Relaxed structures from a DFT study of an O vacancy near the interface of Al2O3 on Al0.25Ga0.75N(0001)

They can include metastable forms and reference structures, such as a clean host or a free molecule. Learned potentials proposed many of the starting structures, and made any amorphous part.

A periodic cell (Al71Ga56H4N75O78, charge +2), relaxed in r2SCAN:
284
Lattice="11.4785 0 0 -0.4415 11.47 0 -0.3357 -0.4538 23.5157" pbc="T T T"
N 5.622 3.18 0.043
N 6.945 8.571 0.032
N 3.557 0.909 0.05
N 2.565 4.005 0.134
N 11.028 4.809 0.072
N 0.395 1.708 0.204
N 8.785 2.389 0.169
N 4.714 6.317 0.191
N 3.962 9.357 0.246
N 0.878 10.198 0.205
N 6.579 0.165 0.288
N 1.77 7.115 0.254
N 9.146 10.917 0.254
Ga 9.645 6.048 0.628
Ga 7.404 3.712 0.683
Ga 6.563 6.742 0.685
Ga 8.734 9.072 0.739
Al 5.226 1.473 0.767
Ga 2.217 2.195 0.756
Ga 10.533 3.046 0.762
Ga 4.35 4.478 0.771
Ga 1.265 5.279 0.808
Ga 0.397 8.392 0.827
Al 5.698 9.833 0.828
Al 8.332 0.703 0.864
Al 3.509 7.599 0.857
Ga 2.65 10.676 0.865
Ga 10.949 11.396 0.851
N 9.637 6.054 2.625
N 6.551 6.804 2.648
N 8.265 0.683 2.737
N 5.207 1.405 2.685
N 2.179 2.18 2.718
N 10.541 2.995 2.703
N 7.431 3.746 2.656
N 4.341 4.502 2.719
N 3.417 7.58 2.731
N 8.756 9.082 2.684
N 5.696 9.891 2.707
N 1.266 5.326 2.751
N 0.402 8.325 2.75
N 2.596 10.689 2.784
N 10.955 11.399 2.77
Al 6.533 0.184 3.337
Ga 8.761 2.481 3.342
Ga 5.67 3.216 3.324
Ga 10.958 4.787 3.344
Ga 7.874 5.531 3.304
Ga 4.784 6.298 3.333
Ga 10.078 7.816 3.342
Al 3.474 0.959 3.375
Ga 0.383 1.726 3.376
Ga 2.569 3.997 3.351
Al 1.698 7.065 3.37
Ga 6.995 8.576 3.352
Ga 3.91 9.369 3.371
Ga 0.822 10.134 3.398
Ga 9.172 10.876 3.371
N 6.533 0.18 5.233
N 3.42 0.916 5.277
N 0.321 1.74 5.325
N 8.79 2.485 5.299
N 5.66 3.229 5.276
N 2.551 3.996 5.298
N 10.925 4.731 5.31
N 7.828 5.562 5.265
N 4.811 6.327 5.291
N 1.669 7.056 5.263
N 10.039 7.851 5.294
N 7.008 8.566 5.31
N 3.86 9.395 5.308
N 0.834 10.137 5.339
N 9.175 10.835 5.323
Ga 8.294 0.687 5.918
Ga 5.197 1.44 5.908
Al 10.506 2.981 5.94
Ga 7.43 3.755 5.907
Ga 4.33 4.521 5.891
Ga 1.22 5.273 5.941
Ga 9.61 6.044 5.913
Al 6.546 6.816 5.892
Ga 3.437 7.587 5.915
Ga 0.347 8.338 5.934
Al 8.74 9.09 5.923
Ga 5.654 9.869 5.916
Al 2.563 10.643 5.927
Ga 11.391 -0.072 5.954
Ga 2.108 2.211 5.957
N 4.265 4.506 7.836
N 6.535 6.816 7.787
N 8.746 9.104 7.822
N 2.568 10.614 7.827
N -0.065 -0.039 7.915
N 8.283 0.715 7.88
N 5.17 1.453 7.858
N 2.059 2.243 7.934
N 10.489 2.926 7.856
N 7.439 3.72 7.866
N 1.237 5.237 7.921
N 9.609 6.031 7.859
N 3.421 7.626 7.87
N 0.335 8.325 7.886
N 5.586 9.875 7.866
Ga 5.629 3.247 8.439
Ga 4.757 6.312 8.413
Ga 6.502 0.192 8.509
Ga 3.401 0.93 8.504
Al 0.322 1.707 8.527
Al 8.74 2.46 8.461
Al 2.56 3.992 8.483
Ga 10.894 4.74 8.513
Ga 7.838 5.539 8.481
Ga 1.663 7.057 8.51
Ga 10.046 7.805 8.52
Ga 6.96 8.62 8.452
Al 3.851 9.379 8.475
Ga 0.805 10.106 8.527
Ga 9.186 10.891 8.497
N 4.749 6.292 10.335
N 8.751 2.471 10.353
N 5.591 3.278 10.382
N 2.619 4.007 10.408
N 7.796 5.551 10.445
N 6.923 8.693 10.394
N 3.832 9.406 10.38
N 9.196 10.889 10.45
N 6.445 0.193 10.482
N 3.367 0.897 10.48
N 0.288 1.707 10.483
N 10.838 4.717 10.495
N 1.65 7.028 10.497
N 10.034 7.775 10.479
N 0.837 10.061 10.498
Ga 7.389 3.725 10.928
Ga 1.188 5.207 10.935
Ga 5.121 1.519 11.035
Ga 2.082 2.233 11.025
Al 10.43 2.944 11.035
Al 4.363 4.573 10.975
Ga 6.475 6.869 10.98
Ga 3.454 7.585 10.979
Ga 8.721 9.119 11.022
Al 5.572 9.893 11.005
Ga -0.073 -0.153 11.142
Ga 8.262 0.686 11.075
Ga 0.315 8.279 11.141
Al 2.54 10.61 11.114
Ga 9.507 6.036 11.228
H 8.29 0.693 12.611
O 4.68 4.753 12.735
O 5.281 9.822 12.747
O 7.335 3.416 12.782
O 1.019 4.991 12.796
O 6.515 7.33 12.767
O 3.72 7.386 12.803
O 4.761 2.03 12.871
O 10.393 2.976 12.873
O 8.994 8.984 12.873
O 2.576 10.816 12.919
O 1.897 2.398 12.974
O -0.252 10.799 12.961
O 8.973 6.181 13.102
O 0.158 7.943 13.077
Al 0.538 3.43 13.622
Al 5.686 3.421 13.621
Al 8.054 7.68 13.614
Al 5.172 8.199 13.692
Al 8.764 2.897 13.765
Al 3.791 5.91 13.83
Al 0.726 6.419 13.823
Al 4.143 10.675 13.836
Al 10.561 9.335 13.864
Al 3.348 2.17 13.981
Al 1.575 -0.231 14.18
O 8.667 1.331 14.641
O 5.506 0.347 14.821
O 4.067 3.626 14.819
O 2.239 6.153 14.773
O 11.02 5.708 14.856
Al 9.217 5.791 14.925
O 4.923 6.67 14.903
O 6.824 8.464 14.9
O 4.128 9.236 14.87
O 3.053 0.741 15.028
O 0.385 0.899 14.992
O 6.608 2.894 15.127
O 8.997 4 15.085
O 0.731 9.752 15.138
O 9.49 10.201 15.098
O 9.21 7.686 15.236
Al 10.12 0.455 15.254
Al 7.021 1.038 15.428
O 0.727 3.447 15.371
O 7.393 5.815 15.648
Al 8.051 9.421 15.845
Al 6.233 7.084 15.972
Al 7.447 4.088 16.232
O 7.316 10.961 16.321
Al 4.495 0.717 16.36
Al -0.261 4.746 16.384
Al 0.512 1.949 16.526
Al 4.315 3.893 16.565
Al 2.166 6.293 16.558
Al 3.924 8.963 16.562
O 10.311 1.184 16.82
O 2.374 8.06 16.77
Al 0.93 9.147 16.754
O 9.612 5.668 16.898
O 6.143 1.212 17.066
O 3.862 2.278 17.105
Al 9.46 7.45 17.146
O 5.883 4.415 17.273
O 3.225 5.108 17.306
O 0.624 5.976 17.332
O 5.191 7.849 17.257
O 10.78 8.686 17.317
O 3.897 10.6 17.293
O 7.916 8.435 17.398
O -0.271 3.337 17.526
O 8.422 3.619 17.71
Al 7.201 0.134 17.88
O 1.539 1.368 17.959
Al 9.568 2.308 17.953
O 1.439 9.792 18.413
O 8.452 1.015 18.654
Al 9.036 5.116 18.651
Al 3.345 2.24 18.786
Al 10.553 9.402 18.937
O 6.04 10.375 18.946
O 9.559 6.894 18.958
Al 4.969 7.524 19.001
Al 1.64 0.01 19.103
Al 5.858 4.507 19.077
O 2.138 3.552 19.198
Al 7.411 9.125 19.153
O 8.907 10.003 19.217
Al 4.197 10.521 19.182
Al 0.302 3.235 19.302
Al 2.915 5.187 19.265
O 4.618 5.852 19.337
Al -0.087 6.387 19.333
O 3.69 8.741 19.298
O -0.499 11.064 19.274
O 3.492 0.512 19.412
O 1.821 6.592 19.411
O 10.503 2.024 19.476
O 10.666 4.698 19.476
Al 9.846 0.357 19.555
O 4.84 3.112 19.561
Al 1.871 8.372 19.57
O 7.508 4.983 19.715
O 6.507 7.758 19.827
O -0.005 8.189 19.863
O 1.678 -0.073 21.081
O 0.592 3.365 21.196
O 2.98 5.025 21.195
O 4.074 10.574 21.2
O 9.271 0.495 21.272
O 6.927 2.557 21.313
O -0.403 6.168 21.322
O 1.922 8.816 21.346
O 7.526 9.422 21.253
O 3.472 2.227 21.462
Al 5.187 2.925 21.48
O 9.133 3.663 21.471
Al 7.467 4.409 21.48
O 5.659 4.708 21.453
O 4.676 7.618 21.53
Al 3.307 0.448 21.607
Al 6.422 8.16 21.647
O 10.362 9.481 21.6
Al 10.72 4.429 21.652
Al 10.389 7.686 21.699
Al 8.52 2.012 21.813
Al 2.24 3.524 21.775
Al 4.381 5.846 21.846
Al 3.586 9 21.909
Al 0.617 9.954 21.879
Al 8.817 10.348 21.941
H 0.069 1.263 22.697
H 1.404 6.623 22.749
H 6.231 -0.302 22.779
N 7.561 5.048 23.407
N 9.786 7.441 23.49

A periodic cell (Al71Ga56H4N75O78, charge +1, net moment 1 μB), relaxed in r2SCAN:
284
Lattice="11.4785 0 0 -0.4415 11.47 0 -0.3357 -0.4538 23.5157" pbc="T T T"
N 3.511 0.873 0.017
N 5.587 3.153 0.027
N 2.545 3.991 0.136
N 10.992 4.799 0.12
N 6.939 8.566 0.096
N 0.828 10.094 0.081
N 0.372 1.675 0.19
N 8.759 2.375 0.176
N 4.706 6.3 0.188
N 3.964 9.328 0.244
N 6.553 0.149 0.294
N 1.746 7.083 0.272
N 10.034 7.832 0.27
N 9.105 10.896 0.252
Al 5.184 1.437 0.735
Ga 2.194 2.167 0.729
Ga 7.365 3.683 0.686
Ga 6.55 6.737 0.706
Ga 10.516 3.01 0.764
Ga 4.332 4.463 0.764
Ga 1.246 5.259 0.823
Ga 9.585 5.986 0.751
Al 3.49 7.58 0.847
Ga 0.359 8.347 0.836
Ga 8.674 9.085 0.85
Al 5.683 9.817 0.838
Ga 2.581 10.62 0.778
Ga 10.942 11.329 0.775
Al 8.307 0.687 0.866
N 8.246 0.67 2.744
N 5.179 1.383 2.669
N 2.158 2.161 2.701
N 10.524 2.968 2.708
N 7.402 3.721 2.667
N 4.323 4.484 2.718
N 9.606 6.007 2.717
N 6.533 6.786 2.676
N 3.399 7.558 2.73
N 5.671 9.877 2.723
N 2.558 10.663 2.729
N 10.941 11.366 2.727
N 1.246 5.303 2.767
N 0.388 8.299 2.776
N 8.724 9.082 2.773
Al 6.511 0.17 3.332
Al 3.447 0.927 3.341
Ga 8.74 2.464 3.343
Ga 5.643 3.188 3.318
Ga 2.552 3.971 3.344
Ga 7.835 5.501 3.339
Ga 4.763 6.281 3.335
Ga 3.877 9.358 3.347
Ga 0.367 1.688 3.351
Ga 10.947 4.751 3.372
Al 1.682 7.046 3.375
Ga 10.062 7.798 3.36
Ga 6.96 8.562 3.382
Ga 0.802 10.111 3.383
Ga 9.164 10.877 3.382
N 6.519 0.171 5.232
N 3.404 0.896 5.254
N 0.308 1.72 5.311
N 8.777 2.474 5.304
N 5.644 3.212 5.274
N 2.54 3.977 5.297
N 10.917 4.709 5.333
N 7.806 5.544 5.295
N 4.796 6.313 5.297
N 1.658 7.038 5.273
N 10.026 7.835 5.316
N 6.987 8.553 5.337
N 3.839 9.384 5.296
N 0.819 10.124 5.333
N 9.166 10.832 5.336
Ga 8.281 0.677 5.919
Ga 5.176 1.425 5.897
Ga 2.094 2.191 5.942
Al 10.497 2.96 5.942
Ga 7.414 3.735 5.914
Ga 4.317 4.507 5.887
Ga 1.214 5.255 5.945
Ga 9.597 6.028 5.919
Al 6.528 6.803 5.906
Ga 3.425 7.578 5.911
Ga 0.336 8.326 5.932
Al 8.728 9.081 5.925
Ga 5.633 9.861 5.91
Al 2.546 10.629 5.917
Ga 11.382 -0.084 5.955
N 5.157 1.447 7.849
N 4.26 4.499 7.833
N 6.527 6.81 7.797
N 8.74 9.099 7.826
N 2.558 10.608 7.819
N -0.069 -0.046 7.918
N 8.276 0.709 7.881
N 2.051 2.232 7.924
N 10.484 2.912 7.859
N 7.433 3.709 7.874
N 1.233 5.228 7.925
N 9.601 6.021 7.866
N 3.418 7.622 7.869
N 0.329 8.318 7.887
N 5.578 9.872 7.86
Ga 5.622 3.238 8.435
Ga 4.751 6.304 8.412
Ga 6.495 0.19 8.499
Ga 3.391 0.923 8.499
Al 0.319 1.698 8.532
Al 8.736 2.451 8.466
Al 2.557 3.978 8.476
Ga 10.887 4.729 8.51
Ga 7.83 5.532 8.485
Ga 1.659 7.052 8.504
Ga 10.039 7.798 8.518
Ga 6.952 8.619 8.45
Al 3.846 9.379 8.466
Ga 0.798 10.098 8.527
Ga 9.181 10.886 8.499
N 4.752 6.29 10.335
N 8.755 2.469 10.358
N 5.592 3.276 10.376
N 2.626 3.997 10.397
N 7.792 5.552 10.448
N 6.921 8.702 10.393
N 3.837 9.417 10.366
N 6.446 0.201 10.464
N 3.363 0.895 10.475
N 0.289 1.703 10.489
N 10.838 4.714 10.489
N 1.658 7.03 10.489
N 10.033 7.772 10.476
N 0.836 10.056 10.498
N 9.198 10.891 10.45
Ga 7.39 3.723 10.927
Ga 1.196 5.203 10.909
Ga 5.12 1.516 11.025
Ga 2.082 2.231 11.036
Al 10.434 2.944 11.043
Al 4.366 4.568 10.969
Ga 6.479 6.878 10.988
Ga 3.462 7.6 10.955
Ga 8.725 9.121 11.023
Al 5.573 9.91 11
Ga 8.26 0.684 11.077
Ga 0.315 8.273 11.14
Al 2.541 10.606 11.109
Ga -0.071 -0.159 11.156
Ga 9.506 6.034 11.226
H 8.263 0.668 12.612
O 4.696 4.759 12.731
O 5.293 9.892 12.744
O 7.339 3.415 12.776
O 1.054 4.984 12.756
O 6.544 7.378 12.768
O 3.787 7.46 12.77
O 4.765 2.023 12.857
O 10.4 2.99 12.879
O 9.023 9 12.867
O 2.579 10.801 12.906
O 1.901 2.403 12.979
O -0.246 10.792 12.973
O 8.964 6.18 13.089
O 0.168 7.923 13.062
Al 5.692 3.41 13.631
Al 0.544 3.467 13.63
Al 8.094 7.7 13.616
Al 5.215 8.277 13.684
Al 8.768 2.921 13.776
Al 3.858 5.984 13.764
Al 0.746 6.4 13.793
Al 10.58 9.313 13.899
Al 4.145 10.745 13.855
Al 3.355 2.16 13.979
Al 1.593 -0.267 14.181
O 8.706 1.343 14.622
O 11.026 5.584 14.74
O 2.308 6.169 14.664
O 5.565 0.39 14.828
O 4.123 3.573 14.826
Al 9.251 5.791 14.914
O 4.962 6.715 14.884
O 6.888 8.5 14.9
O 4.194 9.293 14.88
O 3.124 0.688 14.99
O 0.446 0.865 15.037
O 6.657 2.923 15.12
O 8.997 4.015 15.099
O 0.743 9.699 15.114
O 9.505 10.228 15.108
O 9.316 7.687 15.189
Al 10.165 0.483 15.257
Al 7.07 1.083 15.435
O 0.78 3.421 15.375
O 7.436 5.851 15.669
Al 8.062 9.497 15.866
Al 6.275 7.118 15.955
Al 7.476 4.116 16.252
O 7.345 11.029 16.346
Al 4.555 0.747 16.368
Al -0.175 4.784 16.359
Al 2.296 6.327 16.439
Al 0.552 1.973 16.55
Al 4.352 3.882 16.571
Al 4.003 9.015 16.579
O 2.486 8.082 16.726
Al 0.991 9.119 16.746
O 10.328 1.28 16.795
O 9.677 5.727 16.906
O 6.191 1.295 17.068
O 3.87 2.276 17.107
O 0.733 6.082 17.051
Al 9.546 7.507 17.104
O 5.272 7.88 17.245
O 5.914 4.408 17.285
O 3.271 5.122 17.272
O 10.83 8.743 17.322
O 3.971 10.651 17.299
O 8.006 8.508 17.386
O -0.219 3.415 17.553
O 8.477 3.687 17.724
Al 7.229 0.217 17.903
O 1.585 1.369 17.958
Al 9.615 2.373 17.969
O 1.57 9.815 18.336
Al 9.084 5.208 18.647
O 8.503 1.074 18.669
Al 3.293 2.23 18.776
O 6.045 10.451 18.93
O 9.656 7.049 18.962
Al 5.048 7.525 18.991
Al 10.475 9.381 18.951
Al 1.639 -0.04 19.07
Al 5.86 4.511 19.099
O -0.52 11.062 19.142
O 2.13 3.587 19.191
Al 2.887 5.227 19.239
O 3.766 8.734 19.25
Al 7.376 9.212 19.181
Al 4.21 10.544 19.202
Al 0.298 3.359 19.337
O 4.61 5.87 19.316
O 8.876 10.051 19.319
O 3.474 0.516 19.439
O 1.716 6.591 19.393
O 10.562 2.078 19.49
O 10.688 4.835 19.524
Al 1.964 8.387 19.519
Al 9.889 0.404 19.577
O 4.825 3.105 19.559
O 7.529 5.017 19.706
Al -0.163 6.58 19.664
O 6.593 7.766 19.772
O 0.144 8.435 19.923
O 1.639 -0.324 21.011
O 0.581 3.5 21.219
O 2.988 5.051 21.184
O 4.063 10.561 21.18
O 9.324 0.521 21.296
O 6.922 2.559 21.306
O 2.07 8.636 21.336
O 7.269 9.623 21.276
O 3.409 2.198 21.448
O 5.657 4.694 21.423
Al 5.165 2.897 21.455
O 9.126 3.676 21.483
Al 7.466 4.439 21.484
O 10.852 6.318 21.452
O 4.803 7.594 21.523
Al 3.216 0.376 21.559
O 10.129 9.261 21.637
Al 10.674 4.494 21.717
Al 6.6 8.066 21.658
Al 0.519 9.566 21.661
Al 8.51 2.018 21.822
Al 2.243 3.551 21.777
Al 4.404 5.856 21.838
Al 3.685 8.96 21.901
Al 8.716 10.341 21.916
Al 9.684 7.535 21.957
H 0.037 1.216 22.683
H 6.234 -0.356 22.784
H 1.375 6.636 22.766
N 7.528 5.007 23.454

A periodic cell (Al71Ga56H4N75O78, charge +2), relaxed in r2SCAN:
284
Lattice="11.4785 0 0 -0.4415 11.47 0 -0.3357 -0.4538 23.5157" pbc="T T T"
N 3.524 0.901 0.048
N 5.61 3.187 0.05
N 2.553 4.002 0.14
N 7.878 5.504 0.075
N 6.925 8.594 0.143
N 0.377 1.687 0.223
N 8.744 2.395 0.16
N 10.976 4.766 0.173
N 4.724 6.3 0.208
N 3.925 9.324 0.201
N 0.83 10.137 0.17
N 6.551 0.161 0.297
N 1.734 7.083 0.272
N 10.061 7.875 0.295
N 9.15 10.914 0.292
Al 5.208 1.466 0.75
Ga 7.384 3.723 0.711
Ga 2.198 2.187 0.756
Ga 10.492 2.997 0.787
Ga 4.343 4.471 0.783
Ga 1.241 5.256 0.833
Ga 9.616 6.022 0.807
Ga 6.556 6.773 0.778
Al 3.483 7.574 0.839
Al 5.66 9.83 0.819
Ga 2.611 10.643 0.814
Al 8.303 0.704 0.862
Ga 0.363 8.353 0.869
Ga 8.678 9.091 0.875
Ga 10.956 11.368 0.863
N 8.254 0.674 2.743
N 5.191 1.397 2.679
N 2.169 2.169 2.72
N 10.527 2.964 2.73
N 7.417 3.728 2.693
N 4.332 4.49 2.732
N 6.536 6.8 2.727
N 3.406 7.562 2.725
N 5.664 9.887 2.713
N 1.258 5.304 2.776
N 9.629 6.023 2.76
N 0.405 8.309 2.802
N 8.732 9.093 2.796
N 2.578 10.672 2.751
N 10.956 11.378 2.783
Al 6.517 0.174 3.327
Ga 5.657 3.197 3.327
Ga 4.764 6.287 3.348
Al 3.465 0.938 3.354
Ga 0.381 1.703 3.378
Ga 8.746 2.465 3.356
Ga 2.565 3.978 3.356
Ga 10.962 4.749 3.382
Ga 7.85 5.508 3.353
Al 1.695 7.046 3.381
Ga 10.077 7.814 3.381
Ga 6.961 8.583 3.39
Ga 3.889 9.356 3.355
Ga 0.824 10.115 3.404
Ga 9.167 10.886 3.397
N 6.535 0.169 5.23
N 3.424 0.895 5.266
N 0.331 1.721 5.33
N 8.794 2.469 5.313
N 5.659 3.212 5.281
N 2.56 3.975 5.307
N 10.941 4.704 5.342
N 7.824 5.544 5.307
N 4.806 6.312 5.306
N 1.68 7.033 5.277
N 10.048 7.84 5.332
N 7 8.56 5.344
N 3.857 9.378 5.302
N 0.843 10.123 5.347
N 9.183 10.835 5.346
Ga 8.294 0.675 5.915
Ga 5.199 1.425 5.896
Ga 2.119 2.19 5.948
Al 10.515 2.956 5.941
Ga 7.43 3.731 5.906
Ga 4.336 4.505 5.888
Ga 1.236 5.254 5.944
Ga 9.62 6.025 5.908
Al 6.541 6.805 5.896
Ga 3.442 7.575 5.916
Ga 0.363 8.323 5.929
Al 8.744 9.082 5.919
Ga 5.647 9.863 5.91
Al 2.57 10.625 5.921
Ga -0.075 -0.088 5.951
N 5.186 1.44 7.849
N 4.284 4.491 7.835
N 6.541 6.804 7.787
N 8.764 9.094 7.818
N 2.589 10.595 7.823
N -0.04 -0.058 7.912
N 8.296 0.701 7.875
N 2.081 2.224 7.932
N 10.509 2.901 7.856
N 7.452 3.695 7.863
N 1.264 5.221 7.927
N 9.633 6.009 7.855
N 3.441 7.614 7.874
N 0.369 8.307 7.883
N 5.596 9.868 7.863
Al 8.757 2.442 8.446
Ga 5.643 3.232 8.427
Ga 7.85 5.519 8.432
Ga 4.767 6.295 8.405
Ga 6.973 8.612 8.42
Ga 6.52 0.181 8.494
Ga 3.426 0.908 8.484
Al 0.346 1.685 8.512
Al 2.585 3.972 8.471
Ga 10.924 4.715 8.482
Ga 1.691 7.041 8.508
Ga 10.075 7.794 8.473
Al 3.87 9.363 8.471
Ga 0.829 10.088 8.514
Ga 9.207 10.885 8.468
N 8.779 2.457 10.339
N 4.771 6.274 10.332
N 5.616 3.268 10.374
N 2.654 3.984 10.399
N 7.82 5.532 10.386
N 10.081 7.765 10.428
N 6.952 8.685 10.364
N 3.867 9.387 10.38
N 9.227 10.888 10.418
N 6.48 0.185 10.466
N 3.409 0.867 10.46
N 0.321 1.683 10.471
N 10.883 4.689 10.468
N 1.696 7.007 10.506
N 0.874 10.038 10.488
Ga 7.418 3.716 10.888
Ga 1.229 5.184 10.914
Ga 6.51 6.853 10.915
Ga 8.763 9.111 10.936
Ga 5.157 1.503 11.01
Ga 2.126 2.199 10.972
Al 10.461 2.92 11
Al 4.39 4.559 10.974
Ga 3.498 7.573 10.991
Al 5.609 9.887 10.981
Ga -0.044 -0.182 11.117
Ga 8.294 0.672 11.054
Ga 9.551 6.015 11.084
Ga 0.353 8.255 11.123
Al 2.576 10.588 11.099
H 8.334 0.684 12.593
O 7.375 3.43 12.749
O 4.72 4.755 12.744
O 6.569 7.301 12.7
O 5.337 9.849 12.731
O 4.811 2.02 12.845
O 1.069 4.939 12.787
O 3.814 7.411 12.826
O 9.066 8.987 12.775
O 1.97 2.323 12.912
O 10.437 2.944 12.853
O 9.001 6.157 12.935
O -0.228 10.739 12.929
O 2.618 10.797 12.912
O 0.218 7.877 13.059
Al 0.622 3.335 13.525
Al 8.112 7.706 13.475
Al 5.717 3.423 13.59
Al 8.789 2.898 13.73
Al 5.284 8.225 13.674
Al 0.83 6.378 13.802
Al 4.193 10.681 13.827
Al 3.955 5.963 13.861
Al 10.576 9.265 13.853
Al 3.4 2.136 13.963
Al 1.595 -0.274 14.12
O 8.669 1.361 14.629
Al 9.331 5.758 14.622
O 6.915 8.563 14.702
O 5.5 0.407 14.82
O 4.162 3.547 14.832
O -0.385 5.59 14.842
O 2.353 6.138 14.765
O 0.396 0.858 14.918
O 5.157 6.681 14.916
O 4.219 9.255 14.878
O 3.042 0.73 15.025
O 9.077 4.047 15.029
O 9.494 7.604 14.959
O 9.406 10.22 15.018
O 6.704 2.992 15.087
O 0.71 9.729 15.095
Al 10.136 0.466 15.176
O 0.953 3.309 15.266
Al 6.993 1.158 15.424
Al 7.878 9.672 15.723
O 7.704 5.951 15.762
Al 6.475 7.278 16.036
Al 7.52 4.19 16.2
Al 0.11 4.552 16.198
Al 4.453 0.752 16.365
O 7.225 11.122 16.355
Al 0.601 1.827 16.491
Al 2.319 6.343 16.55
Al 4.395 3.852 16.579
Al 3.943 9.016 16.57
O 10.35 1.189 16.745
Al 9.415 7.687 16.748
O 2.37 8.112 16.734
Al 0.906 9.221 16.747
O 6.098 1.383 17.036
O 7.834 8.394 16.965
O 3.799 2.284 17.137
O 0.681 5.942 17.116
O 5.207 7.912 17.222
O 10.671 8.878 17.189
O 5.981 4.407 17.255
O 3.299 5.088 17.279
O 3.897 10.65 17.3
O -0.146 3.335 17.448
O 8.644 3.758 17.579
Al 7.129 0.338 17.919
O 1.507 1.245 17.911
Al 9.678 2.341 17.869
O 9.694 6.473 17.971
O 1.445 9.811 18.389
O 8.492 1.133 18.6
Al 3.367 2.254 18.848
Al 9.044 5.026 18.765
Al 0.001 6.353 18.804
Al 10.405 9.376 18.909
Al 5.015 7.591 18.976
Al 1.575 -0.032 19.135
Al 5.901 4.542 19.087
O 5.915 10.702 19.061
O 2.132 3.549 19.188
O 1.869 6.521 19.218
O 8.745 10.013 19.156
Al 4.086 10.561 19.237
Al 3.021 5.153 19.275
O 4.699 5.902 19.302
O 3.671 8.74 19.264
O -0.587 11.01 19.288
O 10.557 2.076 19.423
Al 0.328 3.314 19.351
O 10.736 4.797 19.405
O 3.407 0.535 19.451
O 4.801 3.209 19.534
O -0.056 8.026 19.461
Al 1.829 8.306 19.483
Al 9.833 0.429 19.569
O 7.531 5.027 19.649
Al 7.155 9.592 19.661
O 6.493 8.016 19.758
O 1.606 -0.239 21.089
O 6.737 2.004 21.212
O 0.566 3.457 21.222
O 3.067 5.01 21.172
O 3.955 10.518 21.181
O 9.305 0.527 21.278
O 1.873 8.648 21.265
O 3.451 2.212 21.437
O 7.333 9.645 21.432
Al 5.264 2.863 21.505
O 8.983 3.751 21.467
O 5.807 4.683 21.455
O 10.794 6.165 21.514
O 4.787 7.562 21.537
O 10.2 9.212 21.529
Al 3.223 0.408 21.618
Al 7.623 5.043 21.6
O 8.058 6.856 21.552
Al 6.645 7.993 21.723
Al 8.352 2.039 21.791
Al 2.251 3.541 21.786
Al 10.648 4.449 21.793
Al 3.581 8.897 21.845
Al 0.509 9.709 21.832
Al 4.474 5.812 21.869
Al 9.731 7.41 21.963
Al 8.831 10.371 21.991
H 0.034 1.22 22.716
H 6.239 -0.293 22.786
H 1.298 6.622 22.769
